Relaxed structures: amorphous SiO2/HfO2 with an oxide layer of 75% Nd and 25% Hg

Each slab has the added oxide between SiO2 below and HfO2 above. Learned potentials melted, quenched and relaxed it. DFT then relaxed only its middle, for up to 12 steps.

A slab (Hf24Hg2Nd6O107Si24), relaxed in r2SCAN:
163
Lattice="10.5 0 0 0 10.5 0 0 0 29" pbc="T T F"
O 4.819 0.511 5.124
O 2.461 5.691 5.288
O 5.513 8.206 5.276
O 7.657 6.452 5.429
O 1.726 8.403 5.391
O 7.354 10.024 5.392
O 10.147 10.12 5.364
O 2.208 0.648 5.452
O 3.628 3.132 5.478
O 5.112 5.533 5.465
O 10.402 6.494 5.658
Si 5.764 9.775 5.719
Si 3.611 1.467 5.801
Si 3.704 4.766 5.891
Si 6.106 6.777 5.868
Si 1.471 6.856 5.926
Si 1.202 9.896 5.871
Si 8.765 9.824 6.209
Si 8.962 6.721 6.4
O 8.879 8.307 6.805
O 5.441 9.821 7.326
O 8.666 0.412 7.398
O 3.866 1.414 7.401
O 8.414 3.063 7.546
O 3.632 4.993 7.511
O 1.766 6.825 7.535
O 6.324 6.992 7.473
O 1.096 9.805 7.475
O 8.94 5.704 7.679
Si 5.03 0.634 8.218
Si 7.987 1.631 8.195
O 6.371 1.542 8.268
Si 3.048 6.274 8.356
Si 8.961 4.293 8.476
O 4.09 7.516 8.554
O 1.301 1.511 8.773
O 0.04 3.918 8.837
Si 5.645 7.282 8.933
Si 1.1 10.4 8.972
O 4.57 0.253 9.68
O 8.368 1.597 9.748
Si 0.889 2.792 9.679
O 8.102 4.455 9.808
O 5.903 5.923 9.792
O 10.199 10.289 9.812
O 2.717 5.824 9.86
O 6.021 8.543 9.903
O 2.137 9.551 9.868
O 2.256 3.353 10.306
Hg 9.393 7.487 10.342
Si 9.514 0.984 10.677
Si 6.857 4.963 10.685
Si 5.237 9.729 10.745
O 0.033 2.215 10.947
Si 2.576 4.743 11.037
O 6.072 3.629 11.225
Si 2.366 9.279 11.474
O 6.292 0.08 11.596
O 3.999 9.246 11.669
O 7.421 5.806 11.946
O 1.962 7.734 11.869
O 8.895 0.416 12.044
O 3.837 4.603 12.037
O 1.326 5.197 11.989
O 1.423 10.191 12.362
Si 5.085 3.637 12.524
Si 7.39 0.128 12.776
Si 1.409 6.614 12.866
O 4.54 2.368 13.303
O 7.644 9.147 13.329
Nd 10.079 9.19 13.415
Si 7.427 5.361 13.529
O 10.44 6.878 13.455
O 5.89 4.609 13.63
O 8.497 4.202 13.833
O 7.208 1.238 13.887
O 2.286 6.256 14.162
Nd 0.362 4.381 14.456
O 7.456 6.534 14.589
O 2.705 0.046 14.866
O 2.42 3.314 14.979
Hf 3.725 1.815 15.185
Nd 4.029 5.175 15.156
Hg 3.679 8.85 15.277
O 9.351 9.801 15.36
Nd 7.575 2.665 15.538
Nd 7.247 8.543 15.583
O 4.857 7.246 15.823
O 5.136 0.072 15.861
O 5.134 3.197 15.906
O 9.817 3.286 15.915
O 3.575 1.66 17.436
Nd 10.093 10.344 17.445
O 8.65 1.802 17.51
O 3.625 5.175 17.489
O 8.675 8.216 17.488
O 0.852 5.167 17.633
O 0.87 1.79 17.698
O 6.094 5.163 17.742
O 8.833 5.172 17.697
O 0.889 8.361 17.684
O 3.626 8.706 17.702
O 6.136 8.699 17.741
O 6.119 1.668 17.789
Hf 10.054 3.391 17.946
Hf 4.873 3.404 18.003
Hf 4.826 6.93 18.017
Hf 4.853 10.451 17.998
Hf 10.047 6.807 18.149
Hf 7.545 1.599 19.242
Hf 2.18 1.662 19.165
Hf 2.219 5.129 19.16
Hf 7.498 5.124 19.246
Hf 7.528 8.602 19.247
Hf 2.191 8.66 19.199
O 8.595 10.326 19.265
O 3.368 3.397 19.363
O 3.359 6.867 19.405
O 3.371 10.459 19.41
O 8.64 3.366 19.491
O 8.663 6.869 19.639
O 0.92 10.37 19.649
O 0.865 3.441 19.675
O 6.107 3.404 19.678
O 0.861 6.824 19.725
O 6.103 6.913 19.663
O 6.094 10.391 19.695
O 2.022 1.633 21.342
O 2.017 5.131 21.341
O 2.023 8.646 21.343
O 7.274 1.633 21.36
O 7.269 5.137 21.359
O 7.278 8.643 21.36
O 9.992 1.633 21.546
O 4.744 5.137 21.546
O 9.989 5.132 21.542
O 9.995 8.635 21.547
O 4.748 1.635 21.552
O 4.749 8.638 21.551
Hf 0.605 3.383 21.825
Hf 5.86 3.386 21.842
Hf 0.604 6.884 21.824
Hf 5.859 6.886 21.843
Hf 0.609 10.385 21.828
Hf 5.864 10.386 21.845
Hf 3.269 1.634 22.932
Hf 8.526 1.631 22.942
Hf 3.268 5.134 22.93
Hf 8.524 5.131 22.941
Hf 3.272 8.638 22.93
Hf 8.528 8.633 22.943
O 1.975 3.386 23.299
O 7.228 3.384 23.316
O 1.975 6.887 23.293
O 7.229 6.886 23.316
O 1.978 10.39 23.303
O 7.232 10.385 23.321
O 4.414 3.388 23.36
O 9.671 3.382 23.36
O 4.414 6.885 23.361
O 9.671 6.879 23.358
O 4.418 10.385 23.364
O 9.675 10.382 23.363

A slab (Hf24Hg2Nd6O107Si24), relaxed in r2SCAN:
163
Lattice="10.5 0 0 0 10.5 0 0 0 29" pbc="T T F"
O 3.666 2.724 5.128
O 3.032 5.545 5.051
O 1.016 7.548 5.085
O 10.329 9.98 5.276
O 8.821 7.913 5.352
O 4.324 0.111 5.512
O 6.169 8.656 5.476
O 1.853 0.997 5.659
O 6.963 6.157 5.716
Si 2.386 6.914 5.733
O 3.54 8.05 5.713
O 9.912 2.078 5.772
Si 3.625 4.202 5.817
Si 10.304 8.427 5.754
Si 3.38 1.358 5.979
Si 7.364 7.682 6.019
Si 0.332 0.782 6.095
Si 4.714 9.126 6.057
O 7.902 3.769 6.204
O 5.187 4.408 6.185
O 10.488 4.592 6.496
Si 9.413 3.357 6.64
Si 6.7 4.818 6.562
O 2.556 3.998 7.041
O 1.871 6.428 7.217
O 10.494 8.426 7.384
Si 1.29 4.928 7.452
O 3.558 1.579 7.586
O 7.48 7.823 7.619
O 0.295 0.471 7.698
O 4.841 9.188 7.658
O 9.469 2.91 8.2
O 6.757 5.049 8.173
Si 10.331 9.633 8.474
O 4.723 3.605 8.8
Si 4.334 2.016 8.944
O 8.785 9.802 8.896
O 0.894 4.504 8.98
Si 7.776 8.531 9.034
O 5.455 0.825 9.109
Si 5.083 9.738 9.134
Si 5.78 4.677 9.41
Si 10.19 3.519 9.525
O 0.975 9.357 9.54
O 6.38 8.972 9.741
O 3.711 9.357 9.926
O 8.613 7.548 10.012
O 5.154 6.031 10.092
O 3.505 1.817 10.315
O 9.213 4.475 10.407
Si 2.219 9.237 10.521
O 0.151 2.36 10.58
O 6.558 3.871 10.576
O 2.035 0.004 11.536
O 1.771 8.042 11.502
Si 5.422 6.564 11.641
Si 8.434 7.482 11.619
Si 3.067 1.278 11.775
O 6.974 6.904 11.871
Si 9.254 4.76 12.005
Si 0.523 2.408 12.21
Si 6.426 3.91 12.195
O 9.503 6.365 12.188
O 2.152 2.513 12.301
O 4.462 7.621 12.293
O 8.718 8.896 12.346
Hg 1.661 6.006 12.413
O 5.337 5.131 12.507
O 0.063 3.984 12.595
O 5.813 2.631 12.844
O 7.915 4.272 12.75
O 4.044 0.683 12.904
O 0.014 1.271 13.193
Nd 1.086 9.248 13.483
Si 8.185 9.477 13.851
O 7.801 0.513 13.977
O 1.785 6.973 14.167
Nd 4.843 8.927 14.26
Hg 3.803 5.269 14.44
Hf 4.794 2.006 14.473
O 7.053 8.538 14.47
O 9.635 9.244 14.677
O 3.246 3.197 14.925
O 2.553 9.302 15.143
Nd 9.372 1.427 15.451
O 10.265 3.489 15.61
O 4.406 7.036 15.56
O 4.712 0.456 15.736
O 6.054 2.821 15.728
O 8.456 6.503 15.939
O 1.359 1.284 16.052
Hf 2.398 7.224 16.18
Hf 1.539 3.366 16.263
Hf 9.302 8.143 16.471
Hf 2.705 0.049 16.902
O 1.998 5.36 16.893
Nd 7.037 5.117 17.02
O 0.67 7.89 17.104
O 8.98 10.183 17.084
Hf 5.669 1.908 17.538
O 3.205 8.552 17.561
O 7.667 2.866 17.76
O 5.066 3.782 18.046
O 3.807 1.208 18.065
O 1.379 3.204 18.205
O 8.43 8.019 18.261
O 1.382 10.204 18.424
O 6.53 0.272 18.479
O 5.827 6.434 18.7
O 8.521 5.289 18.86
Hf 8.392 10.13 19.042
Nd 5.115 8.652 19.134
Hf 1.556 8.316 19.192
Hf 1.582 4.956 19.316
O 3.052 6.336 19.304
O 9.334 1.379 19.441
Hf 8.477 3.326 19.503
O 0.318 6.579 19.54
Hf 4.828 4.965 19.598
Nd 1.147 1.54 19.771
Hf 8.853 7.024 19.888
O 10.124 8.926 20.094
O 6.649 3.829 20.209
O 10.415 3.764 20.197
O 3.118 3.853 20.175
O 7.155 8.765 20.204
O 3.132 9.003 20.199
O 1.51 5.222 21.792
O 5.019 5.221 21.788
O 8.515 5.22 21.791
O 1.514 10.474 21.791
O 5.021 10.476 21.786
O 8.524 10.47 21.795
O 1.514 2.697 21.98
O 5.017 2.7 21.981
O 8.515 2.693 21.981
O 1.518 7.949 21.983
O 8.524 7.946 21.983
O 5.022 7.951 21.971
Hf 3.265 3.817 22.273
Hf 6.768 3.817 22.275
Hf 10.263 3.816 22.273
Hf 3.271 9.069 22.269
Hf 6.775 9.069 22.27
Hf 10.271 9.069 22.281
Hf 1.516 1.233 23.372
Hf 5.018 1.234 23.37
Hf 8.517 1.232 23.376
Hf 1.515 6.483 23.372
Hf 5.018 6.486 23.365
Hf 8.517 6.481 23.373
O 3.266 5.197 23.738
O 6.768 5.195 23.744
O 10.265 5.192 23.744
O 3.273 10.445 23.737
O 6.769 10.445 23.739
O 3.266 2.385 23.8
O 6.766 2.386 23.805
O 10.265 2.384 23.801
O 3.271 7.636 23.794
O 6.766 7.636 23.795
O 10.268 7.634 23.808
O 10.271 10.444 23.752

A slab (Hf24Hg2Nd6O107Si24), relaxed in r2SCAN:
163
Lattice="10.5 0 0 0 10.5 0 0 0 29" pbc="T T F"
O 9.397 2.346 5.03
O 8.346 4.826 5.037
O 0.727 4.237 5.064
Si 9.644 3.925 5.432
O 1.41 1.772 5.5
O 10.32 10.194 5.521
O 6.551 6.678 5.644
O 3.377 3.662 5.708
Si 10.37 1.303 5.816
Si 1.814 3.294 5.91
O 2.364 9.515 6.025
Si 7.235 5.285 6.154
O 4.699 8.564 6.249
O 6.019 4.172 6.299
Si 0.819 9.331 6.476
O 4.219 6.012 6.569
Si 5.361 7.169 6.636
Si 4.443 4.417 6.692
O 0.429 7.787 6.804
O 9.6 4.135 7.019
Si 3.451 9.07 7.154
O 9.992 1.498 7.398
O 1.483 3.366 7.508
O 7.773 5.666 7.663
O 2.749 7.837 7.991
O 0.869 9.965 7.976
Si 0.24 4.218 8.138
O 4.112 3.984 8.216
O 0.948 5.666 8.249
Si 1.226 7.245 8.153
O 5.928 7.349 8.164
O 4.053 10.207 8.156
Si 10.428 0.563 8.651
Si 6.876 6.17 8.929
O 6.532 10.407 9.068
Si 4.993 0.359 9.3
O 9.183 10.302 9.263
O 5.115 1.988 9.37
Si 4.991 3.612 9.509
O 6.164 4.764 9.466
O 0.911 1.402 9.634
O 10 3.777 9.552
O 0.639 7.9 9.569
O 7.948 2.008 9.85
Si 7.815 0.357 9.963
O 7.762 6.794 10.14
Si 9.016 2.933 10.613
O 4.348 10.252 10.651
O 4.261 3.802 10.959
Si 0.972 8.583 11.026
Hg 9.673 6.028 11.101
Si 0.795 1.306 11.242
Hg 1.831 5.307 11.324
O 2.552 8.333 11.255
O 7.808 10.202 11.385
O 0.869 10.199 11.534
O 9.856 1.946 11.589
O 8.317 3.977 11.617
Si 3.962 9.045 11.678
O 5.1 7.965 11.842
O 1.826 2.218 12.071
O 10.496 7.944 12.136
Nd 7.299 8.195 12.163
Si 4.652 3.322 12.485
O 4.833 1.728 12.611
O 6.005 4.039 12.929
Si 7.617 4.221 13.129
O 3.629 9.915 13.082
O 7.865 5.807 13.334
O 3.383 3.743 13.402
Si 1.933 2.995 13.548
O 6.218 10.153 13.502
Si 4.826 0.451 13.604
O 0.889 4.183 13.881
Nd 1.109 9.372 14.087
O 2.32 7.231 14.218
O 8.025 8.313 14.321
O 8.136 3.329 14.366
O 1.8 1.754 14.596
Hf 0.893 5.983 14.976
O 4.623 0.856 15.165
Hf 6.996 9.644 15.299
O 9.984 10.38 15.405
Nd 7.234 6.44 15.522
O 0.149 7.845 15.466
O 5.512 8.367 15.47
O 7.255 1.212 15.69
Hf 3.747 7.518 15.728
O 9.538 5.358 15.906
O 4.978 5.812 15.865
O 2.614 9.622 15.897
Nd 9.402 2.213 16.21
O 3.9 3.01 16.232
Hf 2.755 1.077 16.289
O 2.181 5.518 16.289
Hf 5.644 2.002 16.909
Hf 9.9 9.041 16.936
O 8.028 8.315 16.974
O 6.639 0.073 17.234
Hf 3.819 4.734 17.21
O 1.146 1.64 17.403
Si 9.448 5.509 17.527
O 3.646 7.3 17.646
O 9.356 0.45 17.774
O 4.128 1.064 17.908
O 7.549 2.236 17.945
O 7.843 5.884 17.889
O 10.359 6.838 17.852
O 5.472 3.665 18.168
O 9.614 4.06 18.192
O 1 9.408 18.593
O 3.041 4.015 18.9
O 6.316 9.388 19.034
Hf 7.715 0.476 19.087
Hf 0.481 0.843 19.106
Hf 7.607 7.671 19.145
Nd 3.977 8.547 19.346
O 9.008 9.149 19.402
Hf 3.954 2.453 19.542
Nd 7.547 3.913 19.45
Hf 0.443 7.699 19.616
O 2.303 1.345 19.978
O 9.257 1.512 20.03
O 5.918 1.646 19.976
O 5.906 6.874 19.964
O 2.199 7.073 20.048
O 9.181 6.636 20.083
O 0.503 2.867 21.641
O 4.009 2.863 21.639
O 7.509 2.865 21.639
O 0.502 8.118 21.653
O 4.008 8.115 21.651
O 7.51 8.117 21.652
O 0.51 0.338 21.839
O 4.011 0.336 21.836
O 7.512 0.337 21.839
O 0.511 5.591 21.846
O 4.011 5.589 21.842
O 7.513 5.59 21.844
Hf 2.261 1.452 22.122
Hf 5.762 1.451 22.122
Hf 9.26 1.455 22.125
Hf 2.261 6.704 22.136
Hf 5.763 6.703 22.136
Hf 9.261 6.707 22.139
Hf 0.511 4.115 23.228
Hf 4.011 4.114 23.225
Hf 7.512 4.114 23.227
Hf 0.51 9.371 23.235
Hf 4.011 9.37 23.231
Hf 7.511 9.369 23.233
O 2.26 2.821 23.593
O 5.761 2.82 23.594
O 9.259 2.822 23.599
O 2.258 8.075 23.606
O 5.76 8.074 23.608
O 9.258 8.075 23.614
O 2.262 0.017 23.653
O 5.76 0.017 23.654
O 9.261 0.018 23.656
O 2.264 5.262 23.659
O 5.761 5.261 23.657
O 9.263 5.263 23.66

A slab (Hf24Hg2Nd6O107Si24), relaxed in r2SCAN:
163
Lattice="10.5 0 0 0 10.5 0 0 0 30" pbc="T T F"
O 9.19 0.723 5.495
O 6.332 1.3 5.474
O 3.861 0.31 5.638
O 1.359 10.039 5.721
O 3.289 8.157 5.902
O 3.444 5.372 6.054
Si 7.74 1.018 6.249
Si 4.929 1.329 6.328
Si 2.856 9.693 6.284
Si 10.483 0.13 6.366
O 4.402 2.863 6.408
Si 3.821 6.833 6.681
O 5.456 6.79 6.698
Si 3.469 4.04 7.004
O 7.414 4.981 6.967
O 7.447 10.14 7.031
O 1.947 3.514 7.053
O 8.003 7.577 7.064
O 0.426 1.409 7.236
O 7.867 2.301 7.235
O 9.841 3.925 7.202
O 9.927 9.384 7.24
Si 6.879 6.454 7.392
Si 0.567 2.962 7.628
Si 8.284 3.799 7.663
Si 8.409 9.022 7.669
O 5.157 0.792 7.862
O 3.045 9.826 7.914
O 3.082 6.84 8.159
O 3.98 4.497 8.509
O 5.314 8.679 8.682
Si 4.472 10.071 8.687
O 6.716 6.516 9.012
O 0.556 2.949 9.246
O 8.104 3.951 9.255
Si 3.419 5.812 9.331
O 8.279 9.181 9.261
Si 5.735 7.552 9.796
O 2.051 5.576 10.165
O 4.47 6.66 10.25
O 4.215 10.277 10.277
O 2.523 1.624 10.531
Si 1.065 2.287 10.603
Si 7.742 3.957 10.847
Si 8.125 8.789 10.802
O 6.57 8.287 11.004
O 0.035 1.177 11.2
O 6.166 3.951 11.162
Si 3.419 0.599 11.445
O 8.294 2.513 11.386
O 3.707 4.257 11.501
O 9.105 7.702 11.494
O 8.206 10.275 11.508
O 1.147 3.531 11.633
Si 2.189 4.762 11.563
O 8.321 5.244 11.656
Si 9.053 1.185 11.874
O 4.662 1.383 12.221
Si 5.125 4.614 12.238
O 2.495 10.356 12.53
O 5.402 6.097 12.647
Si 8.838 6.467 12.621
O 1.923 5.682 12.854
O 9.167 1.02 13.45
O 10.006 5.763 13.482
O 5.011 3.674 13.604
Si 4.899 2.078 13.668
Nd 6.928 10.037 13.685
O 7.97 7.309 13.773
Nd 2.506 7.97 13.94
O 0.366 8.672 14.04
Si 0.888 5.119 14.126
Nd 0.963 1.074 14.198
O 4.712 9.508 14.153
O 0.917 3.539 14.365
O 6.217 1.56 14.454
O 3.693 1.532 14.667
Hg 6.035 6.869 14.669
Si 4.019 10.465 15.235
O 1.537 6.072 15.259
O 4.102 6.783 15.309
Hf 9.483 8.636 15.445
O 7.516 9.215 15.59
O 2.55 9.951 15.658
O 10.219 0.08 15.763
O 9.831 7.031 16.469
O 4.801 0.144 16.66
Nd 5.995 2.308 16.873
Nd 2.862 5.915 17.163
Hg 6.284 5.674 17.419
O 7.778 1.014 17.646
O 4.546 4.264 17.574
Hf 9.958 0.606 17.661
O 1.512 1.486 17.747
O 9.137 9.209 17.797
Hf 2.94 0.108 17.976
O 4.649 7.274 18.043
Nd 6.712 9.38 18.064
O 1.398 9.349 18.213
O 9.704 2.459 18.297
O 7.118 3.565 18.409
O 7.672 7.079 18.415
Hf 9.775 7.396 18.382
O 1.199 6.799 18.636
O 4.433 1.878 18.654
O 1.261 4.15 18.971
O 4.502 9.634 19.213
Hf 8.061 2.203 19.544
O 10.264 0.499 19.749
Hf 0.975 2.297 19.683
Hf 4.487 3.928 19.671
O 6.763 0.465 19.87
O 3.263 5.66 19.859
O 9.523 5.826 19.865
O 2.481 0.543 19.993
Hf 4.43 7.416 19.99
O 5.821 5.48 20.093
Hf 1.112 5.616 20.183
Hf 1.05 9.506 20.18
Hf 4.88 0.845 20.307
Hf 7.574 6.314 20.306
O 9.948 8.315 20.486
O 5.992 2.806 20.62
O 2.894 3.049 20.619
O 6.361 8.012 20.559
O 9.718 2.982 20.661
O 2.677 8.237 20.657
O 1.015 1.622 22.222
O 4.511 1.622 22.224
O 8.014 1.622 22.224
O 1.015 6.873 22.227
O 4.512 6.872 22.228
O 8.011 6.874 22.227
O 1.012 4.144 22.415
O 4.513 4.144 22.42
O 8.013 4.144 22.418
O 1.012 9.393 22.418
O 4.516 9.396 22.417
O 8.012 9.394 22.421
Hf 2.762 3.026 22.708
Hf 6.262 3.027 22.708
Hf 9.763 3.026 22.708
Hf 2.764 8.276 22.711
Hf 6.261 8.275 22.714
Hf 9.763 8.276 22.712
Hf 1.013 0.361 23.804
Hf 4.514 0.361 23.805
Hf 8.013 0.359 23.806
Hf 1.013 5.609 23.806
Hf 4.512 5.61 23.809
Hf 8.013 5.61 23.807
O 2.761 1.65 24.18
O 6.264 1.644 24.175
O 9.762 1.646 24.177
O 2.76 4.458 24.235
O 6.264 4.455 24.237
O 9.763 4.457 24.235
O 2.763 6.9 24.183
O 6.26 6.895 24.183
O 9.763 6.897 24.181
O 2.764 9.71 24.234
O 6.262 9.704 24.242
O 9.764 9.706 24.238

A slab (Hf24Hg2Nd6O107Si24), relaxed in r2SCAN:
163
Lattice="10.5 0 0 0 10.5 0 0 0 29" pbc="T T F"
O 4.816 9.271 5.055
O 5.303 1.534 5.181
O 2.946 6.941 5.278
O 7.318 10.379 5.266
O 1.127 8.597 5.369
O 5.71 4.229 5.482
Si 5.718 0.02 5.629
O 1.994 0.681 5.698
O 0.053 6.23 5.845
O 5.503 6.865 5.763
Si 4.252 7.87 5.771
O 3.381 3.003 6.029
O 7.854 5.862 5.981
Si 1.434 7.113 5.964
O 9.991 10.393 5.972
O 0.699 2.908 6.139
Si 5.011 2.874 6.063
Si 1.025 9.971 6.197
Si 8.499 0.38 6.278
O 8.59 2.023 6.256
Si 6.28 5.552 6.269
Si 2.096 2.129 6.455
Si 9.253 5.872 6.813
Si 9.8 2.844 6.986
O 3.852 8.416 7.238
O 5.594 0.103 7.252
O 9.397 4.352 7.352
O 5.571 2.79 7.608
O 1.685 7.072 7.583
O 1.512 9.627 7.728
O 8.112 10.235 7.721
O 6.005 5.307 7.87
O 2.183 1.842 8.059
O 9.069 6.907 8.077
Si 2.499 8.381 8.119
O 10.091 1.973 8.322
Si 6.66 10.375 8.434
Si 5.738 3.947 8.747
O 6.163 8.999 9.143
Si 1.006 2.039 9.184
O 4.254 4.012 9.38
O 6.808 0.976 9.605
O 1.433 3.582 9.586
Si 9.103 7.055 9.701
O 2.528 8.295 9.73
O 6.89 3.734 9.854
Si 2.835 4.187 10.105
O 2.553 5.758 10.085
O 0.147 7.01 10.272
O 8.307 8.327 10.343
O 8.309 5.848 10.389
O 0.83 1.164 10.494
Si 1.775 7.073 10.497
Si 6.68 8.547 10.612
Si 7.854 4.419 10.982
Si 6.467 0.933 11.189
O 5.919 7.272 11.229
O 5.057 1.729 11.322
O 9.253 3.783 11.446
O 3.069 3.575 11.589
O 6.371 9.831 11.612
O 2.015 7.133 12.109
O 7.538 1.517 12.208
Nd 9.894 1.73 12.178
Si 4.1 2.571 12.305
O 7.001 4.652 12.334
O 3.232 1.399 13.032
Nd 10.257 5.719 13.118
Hg 4.941 7.505 13.123
Hg 2.067 8.918 13.085
O 4.91 3.429 13.411
O 10.325 7.986 13.538
O 0.39 3.218 13.597
Si 6.321 4.216 13.75
O 9.328 0.33 14.014
O 5.98 5.652 14.475
O 1.75 10.438 14.504
Nd 7.135 0.526 14.634
Si 2.967 1.061 14.593
O 7.148 3.168 14.675
O 1.601 5.088 14.721
O 8.738 5.893 14.753
O 6.021 8.733 14.83
O 3.587 7.694 14.908
Si 1.191 3.493 14.951
Hf 10.249 9.35 14.961
O 4.313 0.458 15.264
O 2.523 2.511 15.257
Hf 7.252 7.044 15.42
O 8.434 8.824 15.775
Hf 2.307 6.567 15.968
O 0.898 7.888 16.079
O 0.274 3.333 16.246
Hf 4.354 9.113 16.331
Nd 8.36 3.967 16.566
O 7.655 0.999 16.811
O 10.459 10.264 16.885
O 7.042 6.102 17.074
O 2.718 5.131 17.39
O 6.01 9.053 17.373
O 2.924 10.164 17.408
Nd 4.185 3.272 17.463
O 3.108 7.686 17.516
Hf 8.631 9.877 17.558
O 10.001 5.304 17.774
O 6.423 3.748 17.885
Hf 1.228 8.877 18.027
Hf 0.516 3.498 18.316
O 9.736 8.319 18.344
O 2.207 2.339 18.419
O 9.301 2.615 18.453
O 4.845 1.639 18.752
Hf 6.428 5.529 19.053
Hf 3.099 0.689 19.198
Hf 2.991 6.162 19.197
O 4.944 7.036 19.186
Nd 7.116 1.945 19.27
Hf 9.682 6.521 19.283
O 1.245 7.227 19.267
O 7.669 7.243 19.348
Hf 6.163 8.628 19.315
O 7.764 10.08 19.433
O 4.518 4.629 19.579
O 1.397 10.037 19.635
O 1.262 4.717 19.741
O 8.145 4.75 19.761
O 4.577 9.771 19.785
O 2.895 0.776 21.336
O 6.39 0.772 21.337
O 9.895 0.771 21.342
O 2.897 6.026 21.344
O 6.392 6.022 21.346
O 9.892 6.022 21.346
O 2.889 3.499 21.538
O 6.391 3.498 21.538
O 9.895 3.495 21.537
O 6.393 8.745 21.536
O 9.892 8.746 21.533
O 2.891 8.75 21.541
Hf 1.142 4.61 21.831
Hf 4.641 4.612 21.831
Hf 8.144 4.612 21.829
Hf 1.141 9.862 21.823
Hf 4.643 9.86 21.824
Hf 8.142 9.861 21.823
Hf 2.892 2.023 22.923
Hf 6.39 2.025 22.921
Hf 9.892 2.025 22.924
Hf 2.892 7.276 22.928
Hf 6.393 7.274 22.928
Hf 9.892 7.278 22.925
O 1.15 0.73 23.296
O 4.644 0.73 23.296
O 8.135 0.733 23.293
O 8.144 3.172 23.349
O 1.148 5.982 23.3
O 4.642 5.979 23.306
O 8.144 5.982 23.302
O 4.643 8.419 23.349
O 8.143 8.423 23.349
O 1.14 3.17 23.356
O 4.638 3.17 23.352
O 1.138 8.423 23.35

A slab (Hf24Hg2Nd6O107Si24), relaxed in r2SCAN:
163
Lattice="10.5 0 0 0 10.5 0 0 0 29" pbc="T T F"
O 3.835 1.949 5.123
O 5.42 7.312 5.122
O 4.566 9.791 5.205
O 7.179 9.641 5.283
O 4.214 4.76 5.37
O 2.009 0.063 5.556
O 0.617 8.298 5.613
O 9.753 10.49 5.615
O 0.619 5.64 5.749
O 2.869 7.014 5.661
Si 5.799 8.831 5.688
Si 3.579 0.453 5.766
Si 4.319 6.324 5.865
O 7.817 1.751 5.972
Si 3.627 3.347 5.969
Si 8.202 0.136 6.095
O 2.006 3.444 6.147
Si 0.658 9.84 6.111
Si 1.352 7.005 6.209
O 9.778 3.491 6.257
Si 0.667 4.243 6.579
Si 8.435 2.931 6.957
O 3.978 0.544 7.344
O 5.976 8.555 7.281
O 4.425 3.103 7.365
O 7.401 4.099 7.48
O 4.625 6.351 7.468
O 0.725 9.852 7.72
O 8.092 10.269 7.69
O 1.272 7.04 7.843
Si 4.677 1.736 8.203
O 0.771 4.534 8.178
O 8.822 2.155 8.324
Si 5.634 7.336 8.294
O 6.238 1.427 8.527
Si 7.788 0.97 8.738
O 6.863 6.361 8.744
Si 7.265 4.804 8.942
Si 1.284 5.849 8.976
Si 1.12 9.604 9.241
O 2.477 8.717 9.329
O 3.792 1.872 9.541
O 5.033 8.125 9.592
O 2.74 5.665 9.685
O 6.19 3.937 9.754
O 8.636 4.834 9.795
O 1.531 0.53 9.863
O 10.436 8.953 10.121
O 0.302 6.134 10.201
O 8.035 0.646 10.291
Si 3.716 8.685 10.336
Si 2.889 1.052 10.566
Si 9.425 5.667 10.938
O 3.818 10.194 11.014
Si 3.298 5.836 11.208
O 8.692 7.167 11.175
Si 5.748 4.027 11.327
O 4.858 5.426 11.325
O 3.379 7.528 11.459
Si 9.729 8.412 11.477
Si 8.672 0.709 11.79
O 2.305 1.932 11.793
O 4.986 2.72 11.774
O 10.037 1.619 11.868
O 8.921 9.64 12.152
O 7.023 4.35 12.268
O 9.645 4.97 12.354
O 2.482 5.202 12.393
O 0.296 7.777 12.534
Si 0.973 1.541 12.702
O 7.671 1.401 12.853
Nd 5.316 1.051 13.235
O 1.246 0.096 13.285
Hg 7.226 6.341 13.305
Hg 4.098 7.571 13.597
Nd 8.73 3.396 13.769
O 0.815 2.611 13.927
Si 10.472 7.28 14.042
O 4.443 9.578 14.076
Nd 2.615 4.163 14.372
O 8.889 7.263 14.402
O 4.148 2.464 14.531
O 0.826 6.039 14.689
O 6.792 4.97 14.958
O 0.52 8.43 15.099
O 3.586 6.282 15.221
Nd 1.301 0.166 15.524
O 5.983 0.663 15.627
O 9.408 0.043 15.756
O 6.053 7.926 15.962
O 8.989 3.051 16.138
Hf 4.807 9.561 16.117
Hf 5.561 5.956 16.205
Hf 1.794 7.146 16.233
Hf 4.834 2.139 16.431
O 2.865 8.783 16.444
O 3.463 0.683 16.499
O 4.38 4.186 16.472
Nd 8.908 8.408 16.524
Hf 8.888 1.205 17.264
O 1.923 3.071 17.543
O 6.873 2.554 17.596
O 7.101 5.734 17.572
O 2.051 5.773 17.631
O 0.466 7.82 17.692
O 0.37 0.735 17.819
Hf 8.453 4.173 17.81
O 7.88 9.974 17.89
O 4.618 6.288 18.061
Hf 3.387 4.338 18.294
O 4.859 9.589 18.282
O 4.339 2.36 18.418
O 9.752 5.48 18.446
Nd 2.374 9.65 18.738
O 9.415 2.626 18.761
Hf 0.929 2.398 19.087
Hf 0.888 6.241 19.256
Hf 6.492 9.636 19.314
Hf 5.983 2.712 19.444
Hf 6.076 5.994 19.372
O 7.338 4.322 19.729
O 1.842 4.396 19.801
O 4.799 4.421 19.766
O 7.065 7.781 19.781
O 2.131 1.034 19.88
O 6.98 0.971 19.9
O 2.091 7.749 19.875
O 0.759 2.62 21.499
O 6.005 2.636 21.498
O 0.763 6.123 21.5
O 6.008 6.126 21.498
O 0.756 9.629 21.493
O 6.007 9.624 21.491
O 3.284 2.63 21.697
O 8.533 2.63 21.692
O 3.287 6.127 21.693
O 8.539 6.124 21.687
O 3.284 9.629 21.686
O 8.53 9.625 21.697
Hf 2.168 0.878 21.979
Hf 7.421 0.878 21.979
Hf 2.171 4.378 21.985
Hf 7.417 4.378 21.982
Hf 2.171 7.878 21.977
Hf 7.42 7.873 21.979
Hf 4.755 2.629 23.083
Hf 10.005 2.625 23.081
Hf 4.756 6.128 23.083
Hf 10.004 6.124 23.08
Hf 4.754 9.627 23.074
Hf 10.007 9.625 23.078
O 6.047 0.879 23.446
O 0.798 7.88 23.447
O 6.048 7.878 23.45
O 0.798 0.873 23.453
O 3.607 0.876 23.505
O 8.858 0.878 23.506
O 0.797 4.373 23.455
O 3.607 4.381 23.514
O 6.048 4.381 23.457
O 8.857 4.378 23.509
O 3.607 7.882 23.504
O 8.858 7.871 23.506
